Relaxed structures: Pm-3m HoTl(110) on Immm Nb3B4(001)

3 cells of HoTl(110) on 6 of Nb3B4(001), with [1-11] along [010]; the film is strained by +3.1% and +2.1% in the plane and −2.6% along its normal. The learned potential PET-MAD placed the film on the substrate, for up to three pairs of terminations. DFT then relaxed up to 6 Å on each side of the interface, with the rest of the substrate held and the rest of the film rigid, and the same atoms of each slab alone.

The interface (48 B, 15 Ho, 36 Nb and 15 Tl atoms), relaxed in r2SCAN+rVV10:
114
Lattice="0 6.5964 0 -9.4232 0 0 0 0 38.4" pbc="T T F"
Nb -6.284 1.648 6.673
Nb -3.143 1.648 6.673
Nb -0.002 1.648 6.673
Nb -6.284 4.947 6.673
Nb -3.143 4.947 6.673
Nb -0.002 4.947 6.673
B -7.854 3.294 7.378
B -4.713 3.294 7.378
B -1.572 3.294 7.378
B -7.854 6.593 7.378
B -4.713 6.593 7.378
B -1.572 6.593 7.378
B -6.285 3.296 8.318
B -3.143 3.296 8.318
B -0.002 3.296 8.318
B -6.285 6.595 8.318
B -3.143 6.595 8.318
B -0.002 6.595 8.318
Nb -7.856 1.648 9.22
Nb -4.715 1.648 9.22
Nb -1.573 1.648 9.22
Nb -7.856 4.946 9.22
Nb -4.715 4.946 9.22
Nb -1.573 4.946 9.22
B -6.285 3.297 10.121
B -3.144 3.297 10.121
B -0.003 3.297 10.121
B -6.285 6.596 10.121
B -3.144 6.596 10.121
B -0.003 6.596 10.121
B -7.854 0 11.074
B -4.713 0 11.074
B -1.572 0 11.074
B -7.854 3.299 11.074
B -4.713 3.299 11.074
B -1.572 3.299 11.074
Nb -6.282 1.649 11.806
Nb -3.141 1.649 11.806
Nb 0 1.649 11.806
Nb -6.282 4.947 11.806
Nb -3.141 4.947 11.806
Nb 0 4.947 11.806
Nb -7.853 0 13.634
Nb -4.712 0 13.634
Nb -1.57 0 13.634
Nb -7.853 3.298 13.634
Nb -4.712 3.298 13.634
Nb -1.57 3.298 13.634
B -6.283 1.648 14.388
B -3.141 1.649 14.376
B 0.001 1.65 14.388
B -6.283 4.947 14.382
B -3.141 4.947 14.393
B 0.001 4.947 14.382
B -7.853 1.649 15.339
B -4.712 1.648 15.34
B -1.57 1.65 15.34
B -7.853 4.947 15.348
B -4.715 4.948 15.342
B -1.567 4.947 15.342
Nb -3.139 0.023 16.25
Nb -6.281 3.312 16.249
Nb -3.143 3.275 16.25
Nb -0.001 6.583 16.249
Nb -0.001 3.318 16.255
Nb -6.281 6.577 16.255
B -7.853 1.649 17.156
B -4.706 1.637 17.172
B -1.576 1.661 17.172
B -7.853 4.947 17.216
B -4.721 4.946 17.177
B -1.561 4.949 17.177
B -6.274 1.643 18.031
B -0.008 1.655 18.031
B -3.141 4.947 18.021
B -3.141 1.649 18.134
B -6.29 4.943 18.152
B -9.415 4.952 18.153
Nb -1.573 0.017 18.835
Nb -4.71 3.28 18.835
Nb -7.86 0.027 18.853
Nb -7.845 3.27 18.853
Nb -1.594 3.316 18.857
Nb -4.688 6.578 18.857
Tl -6.202 1.504 20.945
Tl -0.08 1.793 20.944
Tl -3.141 4.947 20.962
Ho -3.141 1.649 21.09
Ho -6.227 4.76 21.055
Ho -0.056 5.134 21.055
Ho -7.852 1.647 23.581
Tl -1.51 0.355 23.691
Tl -4.773 2.939 23.692
Ho -1.634 3.675 23.674
Ho -4.65 6.215 23.674
Tl -7.854 4.946 23.764
Tl -6.283 0.545 26.294
Ho -3.142 1.645 26.294
Tl -0.001 2.744 26.294
Ho -6.283 3.843 26.294
Tl -3.142 4.943 26.294
Ho -0.001 6.042 26.294
Tl -1.57 0.555 28.888
Ho -7.853 1.648 28.896
Tl -4.711 2.754 28.888
Ho -1.571 3.847 28.896
Tl -7.852 4.953 28.888
Ho -4.712 6.046 28.896
Ho -3.145 1.651 31.5
Ho -6.287 3.85 31.5
Ho -0.004 6.048 31.5
Tl -6.285 0.547 31.627
Tl -0.003 2.746 31.627
Tl -3.144 4.945 31.627

The strained slab of Pm-3m HoTl(110) alone (15 Ho and 15 Tl atoms), relaxed in r2SCAN+rVV10:
30
Lattice="0 6.5964 0 -9.4232 0 0 0 0 24" pbc="T T F"
Tl -6.436 0.325 6.654
Tl -0.165 2.538 6.653
Tl -3.304 4.728 6.657
Ho -3.276 1.455 6.8
Ho -6.428 3.642 6.786
Ho -0.128 5.865 6.789
Tl -1.646 0.439 9.396
Ho -7.935 1.536 9.402
Tl -4.79 2.639 9.395
Ho -1.652 3.737 9.399
Tl -7.929 4.837 9.392
Ho -4.793 5.933 9.4
Tl -6.343 0.459 11.982
Ho -3.202 1.559 11.982
Tl -0.061 2.658 11.982
Ho -6.343 3.757 11.982
Tl -3.202 4.857 11.982
Ho -0.061 5.956 11.982
Tl -1.629 0.469 14.577
Ho -7.912 1.562 14.585
Tl -4.77 2.668 14.577
Ho -1.63 3.761 14.585
Tl -7.911 4.867 14.577
Ho -4.771 5.96 14.585
Ho -3.205 1.565 17.189
Ho -6.346 3.764 17.189
Ho -0.064 5.962 17.189
Tl -6.344 0.461 17.316
Tl -0.062 2.66 17.316
Tl -3.203 4.859 17.316
